Relaxed crystal structures

HfIrAs (Pnma), relaxed in r2SCAN:
{"group": "Pnma", "cell": {"a": 6.563, "b": 3.951, "c": 7.557}, "sites": [["Hf", "4c", 0.0278, 0.25, 0.6831], ["Ir", "4c", 0.1427, 0.25, 0.0663], ["As", "4c", 0.2537, 0.25, 0.3795]]}

MgHfPt2Sb2 (I-42d), relaxed in r2SCAN:
{"group": "I-42d", "cell": {"a": 6.331, "c": 12.706}, "sites": [["Mg", "4a", 0, 0, 0], ["Hf", "4b", 0, 0, 0.5], ["Pt", "8d", 0.2638, 0.25, 0.125], ["Sb", "8c", 0, 0, 0.2448]]}

HfPt2ZnSb2 (I-42d), relaxed in r2SCAN:
{"group": "I-42d", "cell": {"a": 6.283, "c": 12.641}, "sites": [["Zn", "4a", 0, 0, 0], ["Hf", "4b", 0, 0, 0.5], ["Pt", "8d", 0.2578, 0.25, 0.125], ["Sb", "8c", 0, 0, 0.2454]]}

HfPt2CdSb2 (I-42d), relaxed in r2SCAN:
{"group": "I-42d", "cell": {"a": 6.386, "c": 12.86}, "sites": [["Cd", "4a", 0, 0, 0], ["Hf", "4b", 0, 0, 0.5], ["Pt", "8d", 0.2713, 0.25, 0.125], ["Sb", "8c", 0, 0, 0.2451]]}

MgHfPt2Bi2 (I-42d), relaxed in r2SCAN:
{"group": "I-42d", "cell": {"a": 6.478, "c": 12.982}, "sites": [["Mg", "4a", 0, 0, 0], ["Hf", "4b", 0, 0, 0.5], ["Pt", "8d", 0.2696, 0.25, 0.125], ["Bi", "8c", 0, 0, 0.2426]]}

HfPd2CdSb2 (I-42d), relaxed in r2SCAN:
{"group": "I-42d", "cell": {"a": 6.353, "c": 12.87}, "sites": [["Cd", "4a", 0, 0, 0], ["Hf", "4b", 0, 0, 0.5], ["Pd", "8d", 0.2651, 0.25, 0.125], ["Sb", "8c", 0, 0, 0.2479]]}

MgHfPd2Sb2 (I-42d), relaxed in r2SCAN:
{"group": "I-42d", "cell": {"a": 6.309, "c": 12.701}, "sites": [["Mg", "4a", 0, 0, 0], ["Hf", "4b", 0, 0, 0.5], ["Pd", "8d", 0.2601, 0.25, 0.125], ["Sb", "8c", 0, 0, 0.2469]]}

HfNi2ZnSb2 (I-42d), relaxed in r2SCAN:
{"group": "I-42d", "cell": {"a": 6.002, "c": 12.029}, "sites": [["Zn", "4a", 0, 0, 0], ["Hf", "4b", 0, 0, 0.5], ["Ni", "8d", 0.2535, 0.25, 0.125], ["Sb", "8c", 0, 0, 0.246]]}
